Relaxed structures from a DFT study of F on O's site in amorphous In-Ga oxide (In:Ga = 1:2)

They can include metastable forms and reference structures, such as a clean host or a free molecule. Learned potentials proposed many of the starting structures, and made any amorphous part.

A periodic cell (FGa48In24O107, charge +1), relaxed in r2SCAN:
180
Lattice="13.0972 0 0 0 13.0972 0 0 0 13.0972" pbc="T T T"
O 9.183 1.36 0.036
O 10.617 9.401 0.088
O 0.962 5.978 0.218
O 3.153 9.021 0.306
O 0.586 10.471 0.433
Ga 10.221 11.208 0.367
O 8.342 10.829 0.472
Ga 12.991 1.828 0.564
O 11.138 12.795 0.707
In 4.454 0.023 0.821
Ga 2.718 3.164 0.861
O 3.854 5.881 0.928
Ga 8.675 6.128 0.916
O 5.736 11.456 0.884
O 12.781 8.126 1.221
O 6.992 5.57 1.336
O 6.251 1.282 1.384
Ga 11.118 4.221 1.413
O 0.67 0.468 1.473
O 3.176 1.506 1.518
O 11.506 2.444 1.54
O 9.14 7.762 1.749
O 9.421 4.757 1.876
Ga 0.144 6.481 1.936
In 9.959 1.063 1.971
Ga 7.013 10.841 2.047
In 12.855 11.762 1.951
In 1.866 9.082 2.058
In 11.053 8.721 2.306
O 10.97 10.838 2.331
O 3.15 12.086 2.326
O 12.582 4.804 2.433
O 6.81 9.011 2.401
O 2.574 3.983 2.542
Ga 3.127 5.776 2.588
Ga 2.073 0.463 2.68
O 1.765 7.022 2.658
Ga 6.641 2.032 2.966
Ga 7.782 4.931 3.053
O 8.486 1.88 3.249
O 3.653 9.327 3.179
O 8.257 11.874 3.231
O 6.338 3.789 3.343
O 0.667 10.227 3.293
O 11.827 7.11 3.37
Ga 8.251 8.281 3.377
Ga 3.925 11.072 3.638
O 5.74 11.253 3.649
O 10.862 0.169 3.677
O 4.521 6.245 3.666
In 5.28 8.168 3.711
Ga 10.052 11.489 3.881
O 0.45 12.765 3.898
O 7.464 6.658 3.977
O 9.688 9.36 4.005
O 0.316 2.541 4.124
Ga 2.26 3.088 4.242
Ga 12.94 4.31 4.176
O 5.926 0.953 4.315
O 2.646 1.217 4.251
Ga 6.893 12.395 4.433
Ga 12.309 1.076 4.585
O 8.841 4.491 4.552
Ga 1.06 11.259 4.792
Ga 8.99 2.645 4.864
O 1.545 4.767 4.851
F 7.231 9.182 4.853
O 3.959 3.174 5.042
In 5.271 4.735 4.952
Ga 11.323 6.762 5.071
Ga 4.237 1.355 5.156
O 10.823 2.48 5.188
O 2.907 11.41 5.179
O 11.904 5.054 5.5
Ga 8.199 6.018 5.748
O 9.653 7.141 5.712
O 10.546 11.356 5.711
O 4.96 8.775 5.768
O 2.037 7.862 6.045
O 11.986 8.149 6.095
In 10.082 9.277 6.2
O 7.357 12.448 6.167
O 8.025 2.097 6.326
O 6.836 4.882 6.302
O 12.695 0.56 6.377
O 4.342 5.88 6.404
O 0.489 10.54 6.377
O 4.564 0.164 6.529
Ga 10.961 3.772 6.491
In 2.336 5.778 6.489
Ga 0.514 8.722 6.55
Ga 6.582 8.988 6.646
Ga 6.482 0.922 6.862
Ga 3.539 8.629 6.89
Ga 3.326 11.939 6.972
Ga 11.274 12.538 6.967
O 2.287 2.274 7.071
O 5.7 2.576 7.115
O 7.277 7.318 7.06
O 8.218 9.826 7.138
O 9.412 4.539 7.189
Ga 7.427 3.536 7.489
Ga 1.021 1.103 7.573
O 10.34 0.815 7.783
Ga 7.46 11.452 7.8
O 1.822 12.559 7.835
O 3.303 10.254 7.853
O 11.91 3.238 7.982
O 5.982 10.295 8.012
In 5.652 6.148 8.104
In 3.942 2.703 8.21
O 1.451 5.127 8.248
O 3.644 7.496 8.338
O 10.381 9.112 8.297
O 6.687 0.027 8.507
O 11.661 5.873 8.456
O 0.628 8.702 8.47
O 11.877 11.719 8.511
In 0.685 10.937 8.624
Ga 12.895 4.579 8.832
Ga 9.78 5.374 8.768
O 4.316 4.674 8.904
O 7.35 5.049 8.896
Ga 11.514 1.657 8.977
In 8.357 8.384 8.95
O 7.898 2.625 9.086
O 8.766 11.735 9.132
In 8.704 0.771 9.217
In 11.766 7.831 9.245
O 0.221 1.404 9.269
O 6.45 7.704 9.447
Ga 4.75 10.512 9.373
O 4.083 12.288 9.514
Ga 2.716 4.932 9.714
O 9.679 6.958 9.713
O 4.874 1.84 9.825
In 2.301 8.151 9.753
In 10.514 10.728 9.807
Ga 5.657 0.155 10.222
O 2.484 3.183 10.246
Ga 7.8 3.977 10.336
O 10.347 1.427 10.365
O 9.654 4.467 10.427
O 12.027 9.532 10.496
O 1.544 11.122 10.523
O 13.051 4.04 10.606
O 4.173 9.177 10.603
O 2.039 6.257 10.725
O 8.743 9.559 10.757
O 5.941 11.235 10.835
Ga 2.749 12.478 10.793
O 7.465 0.412 11.015
Ga 0.856 2.261 10.955
Ga 5.599 7.854 10.995
O 12.005 6.79 11.233
Ga 3.835 2.196 11.32
In 7.943 11.466 11.324
O 2.294 1.017 11.404
Ga 10.307 5.914 11.43
O 4.724 6.399 11.601
O 1.408 8.597 11.594
O 10.082 11.942 11.628
O 6.964 3.708 11.949
Ga 10.662 0.696 12.049
O 12.452 1.378 11.971
Ga 13.028 5.279 11.998
O 5.066 0.816 12.066
O 8.912 6.708 12.331
In 12.487 8.747 12.343
Ga 1.936 10.282 12.287
O 6.428 8.699 12.417
O 3.317 11.597 12.396
In 7.124 1.693 12.641
In 2.771 6.964 12.621
In 4.917 10.169 12.595
O 4.057 3.45 12.7
In 8.546 8.77 12.743
O 11.324 4.969 12.849
O 1.107 3.074 13.01
In 5.5 5.021 13.001

A periodic cell (FGa48In24O107, charge +1), relaxed in HSE06:
180
Lattice="13.0972 0 0 0 13.0972 0 0 0 13.0972" pbc="T T T"
O 9.181 1.368 0.046
O 10.596 9.403 0.102
O 0.938 5.981 0.211
O 3.103 9.016 0.329
O 0.451 10.552 0.269
Ga 10.215 11.215 0.357
O 8.338 10.834 0.466
Ga 12.986 1.816 0.569
O 11.113 12.801 0.709
In 4.492 0.027 0.836
Ga 2.723 3.135 0.862
O 3.83 5.873 0.913
Ga 8.66 6.148 0.933
O 5.728 11.437 0.895
O 12.81 8.159 1.22
O 6.981 5.564 1.329
O 6.264 1.298 1.376
Ga 11.1 4.23 1.411
O 0.662 0.464 1.494
O 3.181 1.479 1.508
O 11.499 2.456 1.525
O 9.15 7.76 1.774
O 9.407 4.773 1.881
Ga 0.131 6.498 1.931
In 12.88 11.736 1.896
In 9.968 1.074 1.976
In 1.957 9.002 2.122
Ga 7.015 10.834 2.059
In 11.055 8.734 2.284
O 11.01 10.844 2.337
O 3.188 12.083 2.327
O 12.553 4.826 2.439
O 6.836 9.011 2.436
O 2.575 3.959 2.539
Ga 3.136 5.744 2.579
Ga 2.087 0.439 2.674
O 1.763 6.975 2.678
Ga 6.654 2.037 2.963
Ga 7.765 4.946 3.063
O 3.729 9.297 3.2
O 0.76 10.244 3.213
O 8.273 11.874 3.234
O 8.494 1.883 3.253
O 6.341 3.787 3.349
O 11.847 7.15 3.357
Ga 8.281 8.282 3.408
Ga 3.961 11.056 3.625
O 5.767 11.27 3.644
O 10.862 0.184 3.683
O 4.521 6.22 3.661
In 5.337 8.115 3.732
Ga 10.072 11.489 3.877
O 0.455 12.738 3.896
O 7.439 6.671 3.983
O 9.711 9.385 4.002
O 0.303 2.533 4.116
O 2.653 1.213 4.238
Ga 2.258 3.075 4.236
Ga 12.932 4.302 4.169
O 5.936 0.953 4.304
Ga 6.917 12.405 4.433
Ga 12.329 1.05 4.574
O 8.83 4.5 4.552
Ga 1.087 11.235 4.758
Ga 8.977 2.655 4.872
O 1.534 4.736 4.863
F 7.261 9.191 4.882
O 3.959 3.164 5.03
In 5.261 4.726 4.958
Ga 11.323 6.784 5.044
Ga 4.246 1.35 5.144
O 10.8 2.503 5.212
O 2.927 11.392 5.152
O 11.896 5.074 5.476
O 9.636 7.174 5.629
O 10.552 11.358 5.713
Ga 8.218 5.998 5.778
O 4.992 8.728 5.781
O 2.037 7.834 6.081
O 11.984 8.148 6.096
In 10.086 9.283 6.203
O 7.353 12.446 6.173
O 7.997 2.117 6.326
O 6.824 4.876 6.286
O 0.521 10.512 6.339
O 12.688 0.571 6.378
O 4.326 5.869 6.409
O 4.567 0.15 6.504
Ga 10.939 3.813 6.479
In 2.33 5.749 6.485
Ga 0.514 8.705 6.564
Ga 6.605 8.968 6.663
Ga 6.479 0.911 6.871
Ga 3.556 8.612 6.886
Ga 3.328 11.927 6.939
Ga 11.275 12.541 6.966
O 2.297 2.258 7.098
O 5.676 2.552 7.13
O 7.298 7.303 7.089
O 9.417 4.649 7.173
O 8.232 9.82 7.158
Ga 7.354 3.531 7.501
Ga 1.022 1.094 7.574
O 10.342 0.798 7.802
O 3.338 10.254 7.823
Ga 7.465 11.448 7.803
O 1.822 12.546 7.801
O 11.835 3.288 8.012
O 6.007 10.275 8.032
In 5.62 6.154 8.116
In 3.935 2.699 8.232
O 1.444 5.105 8.24
O 10.382 9.104 8.299
O 3.673 7.521 8.359
O 6.692 0.023 8.513
O 11.7 5.907 8.489
O 0.634 8.718 8.479
O 11.885 11.691 8.489
In 0.693 10.941 8.599
Ga 12.898 4.577 8.845
Ga 9.856 5.385 8.772
O 4.271 4.671 8.886
O 7.226 4.985 8.888
Ga 11.498 1.676 8.975
In 8.356 8.38 8.96
O 7.938 2.627 9.069
O 8.769 11.742 9.135
In 8.705 0.77 9.228
O 0.207 1.442 9.251
In 11.766 7.854 9.272
Ga 4.758 10.515 9.369
O 6.466 7.679 9.47
O 4.09 12.281 9.524
Ga 2.691 4.923 9.718
O 9.676 6.961 9.712
O 4.863 1.833 9.838
In 2.312 8.165 9.753
In 10.51 10.734 9.794
Ga 5.656 0.151 10.232
O 2.476 3.187 10.28
Ga 7.782 3.973 10.318
O 10.346 1.424 10.369
O 9.624 4.5 10.419
O 11.996 9.536 10.507
O 1.563 11.106 10.479
O 13.056 4.061 10.621
O 4.185 9.187 10.607
O 2.055 6.277 10.709
O 8.735 9.567 10.755
O 5.949 11.243 10.842
Ga 2.752 12.46 10.793
O 7.463 0.415 11.021
Ga 0.856 2.263 10.973
Ga 5.601 7.861 11.004
Ga 3.829 2.181 11.332
O 11.973 6.812 11.252
In 7.946 11.471 11.314
O 2.293 1.003 11.381
Ga 10.273 5.944 11.436
O 4.727 6.417 11.627
O 1.407 8.597 11.582
O 10.076 11.942 11.623
O 6.958 3.701 11.938
O 12.448 1.379 11.976
Ga 12.981 5.31 11.999
Ga 10.654 0.7 12.056
O 5.064 0.804 12.072
Ga 1.904 10.283 12.281
O 8.894 6.736 12.351
O 6.418 8.722 12.421
In 12.486 8.803 12.355
O 3.298 11.569 12.392
In 7.136 1.702 12.638
In 2.748 6.958 12.613
In 4.907 10.181 12.587
O 4.067 3.433 12.713
In 8.534 8.79 12.738
O 11.29 4.981 12.848
O 1.118 3.039 13.019
In 5.489 5.021 12.998

A periodic cell (Ga48In24O108), relaxed in r2SCAN:
180
Lattice="13.0972 0 0 0 13.0972 0 0 0 13.0972" pbc="T T T"
O 10.58 9.403 0.007
O 0.89 5.953 0.146
O 3.127 9.047 0.319
Ga 10.215 11.184 0.336
Ga 13.018 1.786 0.514
O 0.598 10.437 0.542
O 8.328 10.857 0.461
O 11.161 12.755 0.65
Ga 2.662 3.253 0.806
In 4.489 0.166 0.895
O 3.73 5.812 0.888
Ga 8.453 6.076 0.973
O 5.736 11.561 0.99
O 6.73 5.731 1.135
O 12.619 8.049 1.191
O 6.254 1.468 1.341
Ga 11.128 4.198 1.311
O 0.685 0.465 1.486
O 3.133 1.615 1.535
O 11.537 2.431 1.49
O 9.059 7.784 1.656
O 9.387 4.65 1.762
Ga 0.146 6.461 1.841
In 10.018 1.018 1.909
In 12.787 11.796 2.006
In 1.802 9.162 2.071
Ga 7.051 10.864 2.065
In 10.968 8.657 2.339
O 10.907 10.775 2.288
O 12.497 4.871 2.415
O 6.787 9.063 2.413
O 3.225 12.211 2.39
O 2.386 4.083 2.458
Ga 3.11 5.824 2.583
O 1.73 7.077 2.582
Ga 2.084 0.533 2.741
Ga 6.707 2.065 2.978
O 3.573 9.44 3.169
O 8.518 1.591 3.278
Ga 8.19 8.215 3.339
O 0.569 10.242 3.348
O 8.223 11.851 3.266
O 6.781 3.832 3.409
Ga 8.463 4.614 3.424
O 11.759 7.165 3.535
O 10.972 0.066 3.555
O 4.5 6.337 3.663
In 5.185 8.318 3.745
Ga 3.924 11.162 3.711
O 8.334 6.371 3.824
O 5.745 11.154 3.813
Ga 10.022 11.442 3.854
O 0.527 12.798 3.898
O 9.597 9.335 4.024
O 0.288 2.604 4.114
Ga 2.275 3.149 4.137
Ga 12.972 4.401 4.146
O 5.864 0.967 4.209
O 2.662 1.307 4.326
Ga 6.835 12.445 4.453
Ga 12.392 1.044 4.598
O 4.062 3.329 4.636
O 9.579 3.89 4.63
O 1.586 4.829 4.821
In 5.433 4.809 4.824
Ga 1.026 11.267 4.827
Ga 9.144 2.105 4.936
O 7.006 8.106 4.865
Ga 11.247 6.779 5.219
O 2.848 11.399 5.217
Ga 4.286 1.566 5.286
O 10.928 1.993 5.431
O 11.936 5.059 5.516
Ga 7.947 6.618 5.74
O 10.619 11.358 5.661
O 4.846 9.074 5.793
O 7.135 4.987 6.004
O 9.662 7.153 6.101
O 2.068 7.885 6.07
Ga 10.888 3.695 6.247
In 10.023 9.336 6.212
O 7.389 12.621 6.157
O 7.93 2.125 6.307
O 11.955 8.145 6.295
O 4.598 0.061 6.432
O 12.835 0.42 6.376
In 2.47 5.801 6.438
O 4.5 5.829 6.418
O 0.504 10.53 6.419
Ga 6.552 9.076 6.504
Ga 0.523 8.713 6.581
O 8.078 10.107 6.551
O 5.388 2.496 6.76
Ga 6.423 0.971 6.915
Ga 3.516 8.723 6.949
Ga 11.328 12.525 6.949
O 2.373 2.233 7.015
Ga 3.328 11.963 6.973
Ga 7.716 3.726 7.326
O 9.515 4.374 7.295
O 7.17 7.505 7.334
Ga 1.075 1.096 7.559
Ga 7.467 11.475 7.71
O 10.341 0.751 7.781
O 11.933 3.233 7.822
O 3.362 10.313 7.934
O 1.868 12.566 7.925
O 1.503 5.1 8.149
In 3.935 2.762 8.245
O 6.175 10.166 8.217
In 5.557 6.219 8.259
O 3.648 7.513 8.342
O 10.098 9.165 8.318
O 11.735 5.909 8.419
O 6.634 0.022 8.511
O 0.653 8.723 8.501
O 11.853 11.642 8.486
Ga 12.93 4.544 8.671
O 7.257 5.015 8.724
Ga 9.94 5.363 8.735
In 0.684 10.953 8.657
Ga 11.498 1.722 8.886
O 7.812 2.61 8.929
O 4.27 4.707 8.98
In 8.22 8.308 9.104
O 8.72 11.732 9.089
In 8.683 0.781 9.186
O 0.203 1.421 9.215
In 11.675 7.879 9.155
Ga 4.795 10.539 9.415
O 4.098 12.305 9.57
Ga 2.629 4.937 9.72
O 9.692 6.933 9.685
O 4.898 1.873 9.814
O 6.479 7.438 9.781
In 2.285 8.153 9.787
In 10.448 10.741 9.796
Ga 5.652 0.176 10.245
O 2.459 3.16 10.174
Ga 7.741 3.969 10.184
O 10.339 1.484 10.303
O 9.59 4.462 10.366
O 11.969 9.52 10.442
O 13.038 4.033 10.479
O 4.125 9.216 10.611
O 1.508 11.126 10.576
O 1.872 6.247 10.696
O 8.669 9.552 10.808
Ga 2.744 12.463 10.826
Ga 0.828 2.259 10.9
O 5.91 11.261 10.936
O 7.464 0.437 11.001
Ga 5.473 7.912 11.147
O 11.938 6.793 11.188
Ga 3.811 2.185 11.293
O 2.274 1.021 11.369
Ga 10.234 5.887 11.434
In 7.914 11.475 11.351
O 4.492 6.458 11.569
O 1.353 8.6 11.63
O 10.05 11.966 11.584
O 6.906 3.714 11.795
O 12.451 1.342 11.925
Ga 13.002 5.301 11.852
Ga 10.655 0.71 11.975
O 5.05 0.843 12.072
In 12.403 8.682 12.298
Ga 1.901 10.285 12.334
O 8.882 6.658 12.375
O 6.342 8.763 12.521
O 3.268 11.625 12.454
In 7.149 1.771 12.595
O 3.992 3.471 12.623
In 2.668 6.988 12.645
O 11.325 4.892 12.738
In 4.885 10.266 12.708
In 8.493 8.727 12.787
O 1.076 3.066 12.923
In 5.406 5.047 12.875
O 9.206 1.373 13.091

A periodic cell (FGa48In24O107, charge -1), relaxed in r2SCAN:
180
Lattice="13.0972 0 0 0 13.0972 0 0 0 13.0972" pbc="T T T"
O 9.24 1.423 0.02
O 10.477 9.393 0.081
O 0.849 6.05 0.244
O 3.136 9.08 0.325
Ga 10.275 11.227 0.329
O 8.412 11.282 0.346
O 0.586 10.427 0.507
Ga 13.019 1.765 0.567
O 5.809 11.594 0.727
O 11.226 12.804 0.666
In 4.502 0.097 0.757
Ga 2.715 3.153 0.83
Ga 8.635 5.932 0.803
O 3.805 5.984 1.064
O 6.841 6.068 1.198
O 6.297 1.358 1.347
O 12.539 8.135 1.337
Ga 11.092 4.135 1.377
O 0.692 0.396 1.459
O 3.192 1.509 1.507
O 11.545 2.388 1.548
O 9.283 4.487 1.738
O 9.093 7.476 1.732
O 7.339 9.246 1.666
In 10.023 0.944 1.936
Ga 7.177 11.052 1.863
Ga 13.079 6.516 2.003
In 12.777 11.743 2.041
In 1.738 9.099 2.055
O 10.891 10.793 2.243
O 3.187 12.067 2.269
O 2.465 3.947 2.493
O 12.48 4.806 2.451
Ga 7.184 7.575 2.514
In 10.733 8.64 2.481
Ga 2.1 0.409 2.649
Ga 2.975 5.731 2.687
O 1.635 7.025 2.678
Ga 6.761 1.905 3
O 3.456 9.306 3.236
O 8.326 11.868 3.238
O 8.594 1.66 3.271
O 6.659 3.722 3.336
Ga 8.309 4.586 3.395
O 0.591 10.215 3.361
O 5.736 11.265 3.389
O 11.677 7.063 3.517
O 11.01 0.05 3.624
Ga 3.941 11.027 3.572
In 4.994 8.029 3.807
O 7.854 6.331 3.86
O 0.529 12.735 3.908
Ga 10.116 11.411 3.952
O 0.347 2.521 4.092
O 4.099 6.069 4.113
Ga 2.285 3.025 4.203
Ga 12.943 4.29 4.172
O 6.033 0.809 4.317
O 2.639 1.134 4.253
O 9.944 9.537 4.265
Ga 6.951 11.999 4.506
Ga 12.431 1.001 4.627
O 9.521 4.003 4.575
O 4.096 3.041 4.715
O 1.567 4.715 4.817
Ga 1.125 11.231 4.811
Ga 9.225 2.199 4.919
In 5.409 4.569 4.946
Ga 4.319 1.238 4.993
F 7.178 9.954 5.035
Ga 11.235 6.721 5.236
O 2.974 11.433 5.163
O 11.014 2.118 5.388
O 11.956 5.014 5.553
Ga 7.995 6.408 5.726
O 4.789 8.992 5.735
O 10.538 11.507 5.876
O 7.175 4.794 6.007
O 9.63 7.091 6.107
O 2.046 7.826 6.06
O 7.398 12.393 6.199
O 11.973 8.08 6.263
In 10.11 9.374 6.323
O 12.888 0.52 6.424
O 8.159 1.949 6.376
Ga 10.977 3.672 6.41
In 2.444 5.751 6.384
O 0.572 10.494 6.396
O 4.627 0.192 6.49
Ga 0.511 8.674 6.588
Ga 6.456 9.178 6.587
O 4.352 5.1 6.721
O 6.717 7.349 6.674
Ga 6.526 0.923 6.781
O 5.84 2.654 6.947
Ga 3.461 8.742 6.922
Ga 3.389 11.993 6.95
O 2.386 2.424 7.064
Ga 11.399 12.622 7.051
O 9.515 4.306 7.332
Ga 7.623 3.568 7.385
O 8.153 9.679 7.355
Ga 1.153 1.221 7.606
O 1.928 12.657 7.835
O 10.45 0.872 7.871
O 12.042 3.277 7.929
O 3.201 10.323 7.902
O 5.87 10.48 7.921
Ga 7.484 11.481 7.854
In 4.125 3.028 8.04
O 1.549 5.194 8.236
In 5.572 6.187 8.177
O 3.673 7.478 8.259
O 10.458 9.261 8.388
O 6.721 0.105 8.485
O 11.745 5.941 8.479
O 0.683 8.724 8.509
In 0.838 10.991 8.584
O 12.029 11.779 8.576
O 7.34 5.123 8.745
Ga 9.899 5.42 8.7
Ga 12.982 4.627 8.79
Ga 11.596 1.783 9.02
O 7.833 2.685 9.075
O 8.807 11.792 9.141
In 8.748 0.868 9.191
In 8.413 8.552 9.167
O 0.303 1.476 9.293
O 4.446 4.756 9.303
In 11.805 7.903 9.28
O 6.474 7.768 9.387
Ga 4.767 10.628 9.402
O 4.089 12.379 9.532
O 9.702 7.01 9.635
O 4.824 1.939 9.698
Ga 2.715 4.986 9.778
In 2.318 8.151 9.778
In 10.629 10.851 9.852
Ga 5.675 0.297 10.151
O 2.436 3.275 10.337
Ga 7.765 4.096 10.253
O 10.368 1.594 10.37
O 9.625 4.544 10.372
O 4.129 9.229 10.515
O 13.018 4.1 10.595
O 12.031 9.544 10.597
O 1.547 11.186 10.553
O 1.98 6.305 10.762
O 5.973 11.287 10.785
Ga 2.76 12.543 10.818
Ga 5.538 7.916 10.911
O 8.756 9.645 10.906
O 7.487 0.519 10.979
Ga 0.878 2.324 10.994
Ga 3.852 2.304 11.237
O 11.945 6.825 11.264
In 7.968 11.58 11.347
O 2.337 1.082 11.434
Ga 10.246 5.977 11.394
O 4.609 6.543 11.635
O 1.371 8.626 11.63
O 10.193 12.044 11.562
O 6.987 3.859 11.935
Ga 10.692 0.764 12.009
O 5.098 0.958 11.996
O 12.487 1.397 11.953
Ga 12.957 5.322 11.999
O 8.811 6.689 12.259
O 6.363 8.764 12.287
Ga 1.91 10.314 12.303
In 12.408 8.742 12.446
O 3.319 11.632 12.4
In 7.182 1.807 12.612
In 4.911 10.21 12.608
O 4.053 3.537 12.695
In 2.688 7.025 12.699
O 11.25 4.971 12.854
In 8.425 8.786 12.915
O 1.09 3.067 13.02
In 5.42 5.163 12.995

A periodic cell (FGa48In24O107, charge -1), relaxed in HSE06:
180
Lattice="13.0972 0 0 0 13.0972 0 0 0 13.0972" pbc="T T T"
O 9.252 1.43 0.032
O 10.44 9.421 0.067
O 0.839 6.048 0.224
O 3.134 9.05 0.304
Ga 10.255 11.24 0.336
O 8.399 11.344 0.348
O 0.59 10.385 0.509
Ga 13.025 1.746 0.568
O 5.78 11.568 0.748
O 11.223 12.799 0.673
In 4.527 0.102 0.779
Ga 2.725 3.144 0.83
Ga 8.638 5.941 0.829
O 3.783 5.959 1
O 6.84 6.068 1.182
O 6.314 1.356 1.345
O 12.429 8.082 1.293
Ga 11.099 4.14 1.374
O 0.688 0.378 1.472
O 3.192 1.496 1.498
O 11.557 2.395 1.541
O 7.374 9.253 1.636
O 9.296 4.498 1.755
O 9.093 7.467 1.778
In 10.047 0.955 1.939
Ga 7.182 11.052 1.859
Ga 13.074 6.534 1.993
In 1.812 9.114 2.046
In 12.793 11.719 2.028
O 10.913 10.787 2.252
O 3.205 12.077 2.274
O 2.475 3.956 2.484
O 12.468 4.829 2.459
Ga 7.205 7.587 2.516
In 10.723 8.634 2.5
Ga 2.106 0.406 2.65
Ga 2.984 5.746 2.633
O 1.645 7.05 2.622
Ga 6.776 1.9 2.998
O 3.51 9.318 3.224
O 8.336 11.856 3.25
O 8.606 1.645 3.27
O 6.668 3.71 3.334
O 0.649 10.225 3.327
Ga 8.312 4.578 3.409
O 5.759 11.274 3.394
O 11.726 7.101 3.542
O 11.012 0.059 3.632
Ga 3.968 11.042 3.567
In 5.031 8.04 3.813
O 7.838 6.31 3.868
O 0.534 12.733 3.918
O 4.157 6.08 3.993
Ga 10.13 11.414 3.954
O 0.347 2.533 4.102
O 2.659 1.165 4.229
Ga 2.294 3.046 4.186
Ga 12.946 4.301 4.172
O 6.024 0.816 4.305
O 9.965 9.544 4.277
Ga 6.967 12.01 4.509
Ga 12.434 1.006 4.634
O 9.516 3.982 4.59
O 4.087 3.071 4.758
O 1.57 4.725 4.818
Ga 1.144 11.227 4.797
Ga 9.221 2.179 4.925
In 5.403 4.607 4.909
Ga 4.328 1.267 5
F 7.172 9.957 5.053
O 2.989 11.44 5.146
Ga 11.257 6.741 5.243
O 11.006 2.116 5.404
O 11.947 5.018 5.545
Ga 8.005 6.395 5.73
O 4.806 8.946 5.753
O 10.546 11.506 5.879
O 7.157 4.789 5.994
O 9.637 7.103 6.072
O 2.044 7.804 6.1
O 7.377 12.395 6.21
O 11.978 8.088 6.29
In 10.112 9.377 6.33
O 12.879 0.529 6.434
O 8.136 1.954 6.367
Ga 10.939 3.693 6.391
In 2.419 5.727 6.411
O 0.601 10.486 6.379
O 4.615 0.204 6.489
O 4.371 5.256 6.634
Ga 0.519 8.675 6.605
Ga 6.472 9.168 6.6
O 6.771 7.354 6.708
Ga 6.523 0.921 6.808
Ga 3.472 8.724 6.934
Ga 3.385 11.993 6.933
O 5.825 2.644 6.978
O 2.388 2.413 7.115
Ga 11.398 12.62 7.057
O 9.492 4.352 7.321
Ga 7.6 3.574 7.381
O 8.166 9.692 7.363
Ga 1.145 1.209 7.618
O 1.924 12.647 7.822
O 10.443 0.85 7.891
O 11.981 3.302 7.942
O 3.223 10.328 7.878
O 5.891 10.458 7.943
Ga 7.485 11.482 7.862
In 4.126 2.948 8.085
O 1.52 5.171 8.234
In 5.562 6.191 8.16
O 3.679 7.504 8.3
O 10.452 9.264 8.395
O 6.72 0.097 8.502
O 11.74 5.958 8.502
O 0.68 8.744 8.522
In 0.841 10.994 8.574
O 12.031 11.756 8.567
O 7.276 5.083 8.746
Ga 9.907 5.424 8.706
Ga 12.954 4.623 8.799
Ga 11.578 1.795 9.015
O 7.863 2.678 9.059
In 8.747 0.861 9.211
O 4.392 4.732 9.206
In 8.401 8.556 9.164
O 8.807 11.798 9.151
O 0.285 1.502 9.287
In 11.787 7.915 9.286
O 6.48 7.75 9.393
Ga 4.766 10.631 9.399
O 4.079 12.37 9.546
O 9.679 7.014 9.627
O 4.836 1.917 9.74
Ga 2.693 4.966 9.763
In 2.314 8.161 9.779
In 10.627 10.857 9.851
Ga 5.676 0.265 10.184
Ga 7.751 4.077 10.241
O 10.366 1.595 10.375
O 2.442 3.271 10.37
O 9.6 4.563 10.37
O 4.132 9.241 10.517
O 1.536 11.177 10.54
O 13.028 4.11 10.602
O 11.998 9.535 10.609
O 2.004 6.313 10.735
O 5.978 11.314 10.783
Ga 2.755 12.521 10.829
Ga 5.532 7.918 10.902
O 8.729 9.652 10.898
O 7.491 0.521 10.996
Ga 0.879 2.321 11.002
Ga 3.85 2.278 11.266
O 11.919 6.826 11.26
In 7.974 11.585 11.348
O 2.331 1.065 11.42
Ga 10.225 5.987 11.392
O 4.625 6.527 11.612
O 1.355 8.613 11.618
O 10.194 12.048 11.558
O 6.984 3.836 11.924
Ga 10.689 0.765 12.011
O 5.095 0.93 12.017
O 12.486 1.393 11.958
Ga 12.924 5.333 11.998
O 8.826 6.709 12.293
O 6.351 8.778 12.273
Ga 1.897 10.289 12.287
In 12.378 8.745 12.448
O 3.299 11.596 12.396
In 7.199 1.804 12.62
In 4.902 10.21 12.602
O 4.077 3.514 12.709
In 2.675 7.007 12.666
O 11.233 4.963 12.847
In 8.414 8.791 12.894
O 1.103 3.036 13.029
In 5.425 5.164 12.978
